Relaxed structures: P63/mmc Na3P(0001) on Fd-3m Si(111)

4 cells of Na3P(0001) on 7 of Si(111), with [2-1-10] along [2-31]; the film is strained by +3.7% and +3.7% in the plane and −0.9% along its normal. The learned potential PET-MAD placed the film on the substrate, for up to three pairs of terminations. DFT then relaxed up to 6 Å on each side of the interface, with the rest of the substrate held and the rest of the film rigid, and the same atoms of each slab alone.

The interface (7 H, 72 Na, 24 P and 112 Si atoms), relaxed in r2SCAN+rVV10:
215
Lattice="-1.9202 9.9774 0 -7.6806 -6.6516 0 0 0 64" pbc="T T F"
H -5.749 -3.32 6.825
H -7.669 0.006 6.825
H -3.829 0.006 6.825
H -9.589 3.332 6.825
H -5.749 3.332 6.825
H -1.909 3.332 6.825
H -3.829 6.657 6.825
Si -5.752 -3.322 8.319
Si -7.672 0.004 8.319
Si -3.832 0.004 8.319
Si -9.592 3.33 8.319
Si -5.752 3.33 8.319
Si -1.911 3.33 8.319
Si -3.832 6.655 8.319
Si -7.673 -2.215 9.075
Si -3.833 -2.215 9.075
Si -5.753 1.111 9.075
Si -1.913 1.111 9.075
Si -7.673 4.437 9.075
Si -3.833 4.437 9.075
Si -1.912 7.763 9.075
Si -7.671 -2.214 11.424
Si -3.831 -2.214 11.424
Si -5.751 1.112 11.424
Si -1.911 1.112 11.424
Si -7.671 4.438 11.424
Si -3.831 4.438 11.424
Si -1.911 7.764 11.424
Si -7.671 -4.431 12.203
Si -5.751 -1.106 12.203
Si -1.911 -1.106 12.203
Si -7.671 2.22 12.203
Si -3.831 2.22 12.203
Si -5.751 5.546 12.203
Si -1.91 5.546 12.203
Si -7.681 -4.434 14.55
Si -5.76 -1.109 14.55
Si -1.92 -1.109 14.55
Si -7.681 2.217 14.55
Si -3.84 2.217 14.55
Si -5.76 5.543 14.55
Si -1.92 5.543 14.55
Si -5.76 -3.326 15.334
Si -7.681 0 15.334
Si -3.84 0 15.334
Si 0 0 15.334
Si -5.76 3.326 15.334
Si -1.92 3.326 15.334
Si -3.84 6.652 15.334
Si -5.76 -3.326 17.686
Si -7.681 0 17.686
Si -3.84 0 17.686
Si 0 0 17.686
Si -5.76 3.326 17.686
Si -1.92 3.326 17.686
Si -3.84 6.652 17.686
Si -7.681 -2.217 18.47
Si -3.84 -2.217 18.47
Si -5.76 1.109 18.47
Si -1.92 1.109 18.47
Si -7.681 4.434 18.47
Si -3.84 4.434 18.47
Si -1.92 7.76 18.47
Si -7.681 -2.217 20.821
Si -3.84 -2.217 20.821
Si -5.76 1.109 20.821
Si -1.92 1.109 20.821
Si -7.681 4.434 20.821
Si -3.84 4.434 20.821
Si -1.92 7.76 20.821
Si -7.681 -4.434 21.605
Si -5.76 -1.109 21.605
Si -1.92 -1.109 21.605
Si -7.681 2.217 21.605
Si -3.84 2.217 21.605
Si -5.76 5.543 21.605
Si -1.92 5.543 21.605
Si -7.681 -4.434 23.957
Si -5.76 -1.109 23.957
Si -1.92 -1.109 23.957
Si -7.681 2.217 23.957
Si -3.84 2.217 23.957
Si -5.76 5.543 23.957
Si -1.92 5.543 23.957
Si -5.76 -3.326 24.741
Si -7.681 0 24.741
Si -3.84 0 24.741
Si 0 0 24.741
Si -5.76 3.326 24.741
Si -1.92 3.326 24.741
Si -3.84 6.652 24.741
Si -5.792 -3.308 27.09
Si -7.662 -0.034 27.104
Si -3.811 0.021 27.096
Si -0.034 0.005 27.107
Si -1.934 3.327 27.099
Si -5.747 3.367 27.106
Si -3.839 6.62 27.09
Si -3.839 -2.216 27.794
Si -5.739 1.134 27.804
Si -7.711 4.452 27.823
Si -1.914 7.733 27.802
Si -7.718 -2.255 27.954
Si -1.927 1.148 27.971
Si -3.807 4.434 27.978
Si -3.859 -2.246 30.131
Si -5.797 1.125 30.118
Si -7.676 4.411 30.144
Si -1.861 7.77 30.125
Si -7.704 -2.305 30.358
Si -1.975 1.125 30.391
Si -3.827 4.507 30.391
Si -1.902 -1.179 30.828
Si -5.778 -1.107 30.81
Si -7.671 2.23 30.932
Si -5.84 5.567 30.992
Si -4.017 2.262 31.227
Si -1.798 5.681 31.25
Si -7.612 -4.597 31.265
Na -3.826 -0.348 32.58
Na -1.976 3.361 32.865
Na -6.777 0.519 33
Na -4.187 6.436 33.014
Na -1.92 8.88 33.007
Na -5.665 -2.809 33.079
Na -6.688 3.811 33.093
P -7.401 -4.919 33.65
P -4.393 2.233 33.57
P -1.518 5.987 33.601
Na -2.182 0.634 34.532
P -3.538 -1.887 34.758
Na -0.864 3.796 35.434
Na -5.101 0.175 35.586
Na -6.504 5.737 35.633
Na -2.926 7.536 35.623
Na -4.214 3.233 36.525
Na -7.271 -5.678 36.72
Na -8.052 -0.191 36.975
Na -3.473 -1.883 37.327
Na -6.27 -2.549 38.414
P -5.308 0.219 38.416
Na -2.43 0.776 38.414
Na -7.23 2.439 38.414
P -1.468 3.544 38.416
P -6.268 5.207 38.416
Na -3.39 5.765 38.414
P -2.428 8.533 38.416
Na -7.231 -5.32 39.892
Na -3.391 -1.994 39.892
Na -8.191 -0.331 39.892
Na -4.351 2.995 39.892
Na -5.312 0.223 41.27
Na -1.472 3.549 41.27
Na -6.272 5.211 41.27
Na -2.432 8.537 41.27
P -7.23 -5.317 42.746
Na -6.273 -2.547 42.744
P -3.39 -1.991 42.746
P -8.19 -0.328 42.746
Na -2.432 0.779 42.744
Na -7.233 2.442 42.744
P -4.35 2.998 42.746
Na -3.392 5.768 42.744
Na -5.313 0.223 44.221
Na -1.472 3.549 44.221
Na -6.273 5.212 44.221
Na -2.432 8.537 44.221
Na -7.231 -5.32 45.601
Na -3.391 -1.994 45.601
Na -8.191 -0.331 45.601
Na -4.351 2.995 45.601
Na -6.27 -2.549 47.074
P -5.308 0.219 47.076
Na -2.43 0.776 47.074
Na -7.23 2.439 47.074
P -1.468 3.544 47.076
P -6.268 5.207 47.076
Na -3.39 5.765 47.074
P -2.428 8.533 47.076
Na -7.231 -5.32 48.552
Na -3.391 -1.994 48.552
Na -8.191 -0.331 48.552
Na -4.351 2.995 48.552
Na -5.312 0.223 49.931
Na -1.472 3.549 49.931
Na -6.272 5.211 49.931
Na -2.432 8.537 49.931
P -7.23 -5.317 51.406
Na -6.273 -2.547 51.404
P -3.39 -1.991 51.406
P -8.19 -0.328 51.406
Na -2.432 0.779 51.404
Na -7.233 2.442 51.404
P -4.35 2.998 51.406
Na -3.392 5.768 51.404
Na -5.329 0.221 52.895
Na -1.488 3.547 52.895
Na -6.289 5.21 52.895
Na -2.448 8.536 52.895
Na -7.242 -5.324 54.237
Na -3.402 -1.999 54.237
Na -8.202 -0.336 54.237
Na -4.362 2.99 54.237
Na -6.271 -2.552 55.696
Na -2.431 0.774 55.696
Na -7.231 2.437 55.696
Na -3.391 5.763 55.696
P -5.309 0.222 55.779
P -1.468 3.548 55.779
P -6.269 5.211 55.779
P -2.428 8.537 55.779
Na -7.231 -5.318 57.173
Na -3.391 -1.992 57.173
Na -8.191 -0.329 57.173
Na -4.351 2.996 57.173

The strained slab of P63/mmc Na3P(0001) alone (72 Na and 24 P atoms), relaxed in r2SCAN+rVV10:
96
Lattice="-1.9202 9.9774 0 -7.6806 -6.6516 0 0 0 38.4" pbc="T T F"
Na -4.704 0.387 6.921
Na -6.356 5.019 6.923
Na -1.543 3.309 6.994
Na -2.658 8.911 6.965
Na -6.251 -2.482 8.227
Na -3.392 5.808 8.209
P -7.172 -5.298 8.296
Na -7.238 2.329 8.341
P -4.331 3.008 8.3
P -3.342 -1.888 8.351
P -8.227 -0.369 8.499
Na -2.349 0.856 8.917
Na -5.463 0.131 9.851
Na -1.418 3.817 9.916
Na -6.291 5.244 9.862
Na -2.357 8.319 9.888
Na -7.233 -5.31 11.189
Na -3.398 -1.972 11.219
Na -4.373 2.995 11.187
Na -8.158 -0.301 11.331
Na -6.281 -2.549 12.719
P -5.319 0.219 12.722
Na -2.441 0.777 12.719
Na -7.241 2.44 12.719
P -1.479 3.545 12.722
P -6.279 5.207 12.722
Na -3.401 5.765 12.719
P -2.439 8.533 12.722
Na -7.242 -5.319 14.197
Na -3.402 -1.993 14.197
Na -8.202 -0.331 14.197
Na -4.362 2.995 14.197
Na -5.323 0.223 15.576
Na -1.483 3.549 15.576
Na -6.283 5.212 15.576
Na -2.443 8.537 15.576
Na -6.284 -2.547 17.049
Na -2.443 0.779 17.049
Na -7.244 2.442 17.049
Na -3.403 5.768 17.049
P -7.241 -5.316 17.052
P -3.4 -1.991 17.052
P -8.201 -0.328 17.052
P -4.361 2.998 17.052
Na -5.323 0.223 18.527
Na -1.483 3.549 18.527
Na -6.284 5.212 18.527
Na -2.443 8.538 18.527
Na -7.242 -5.319 19.907
Na -3.402 -1.994 19.907
Na -8.202 -0.331 19.907
Na -4.362 2.995 19.907
Na -6.281 -2.549 21.38
P -5.319 0.219 21.382
Na -2.441 0.777 21.38
Na -7.241 2.44 21.38
P -1.479 3.545 21.382
P -6.279 5.207 21.382
Na -3.401 5.765 21.38
P -2.439 8.533 21.382
Na -7.242 -5.319 22.858
Na -3.402 -1.993 22.858
Na -8.202 -0.331 22.858
Na -4.362 2.995 22.858
Na -5.323 0.223 24.236
Na -1.483 3.549 24.236
Na -6.283 5.212 24.236
Na -2.443 8.537 24.236
P -7.241 -5.316 25.712
Na -6.284 -2.547 25.71
P -3.4 -1.991 25.712
P -8.201 -0.328 25.712
Na -2.443 0.779 25.71
Na -7.244 2.442 25.71
P -4.361 2.998 25.712
Na -3.403 5.768 25.71
Na -5.339 0.222 27.201
Na -1.499 3.548 27.201
Na -6.299 5.21 27.201
Na -2.459 8.536 27.201
Na -7.253 -5.324 28.543
Na -3.413 -1.998 28.543
Na -8.213 -0.335 28.543
Na -4.372 2.99 28.543
Na -6.282 -2.551 30.002
Na -2.442 0.775 30.002
Na -7.242 2.437 30.002
Na -3.402 5.763 30.002
P -5.319 0.222 30.085
P -1.479 3.548 30.085
P -6.279 5.211 30.085
P -2.439 8.537 30.085
Na -7.242 -5.318 31.479
Na -3.401 -1.992 31.479
Na -8.202 -0.329 31.479
Na -4.362 2.997 31.479
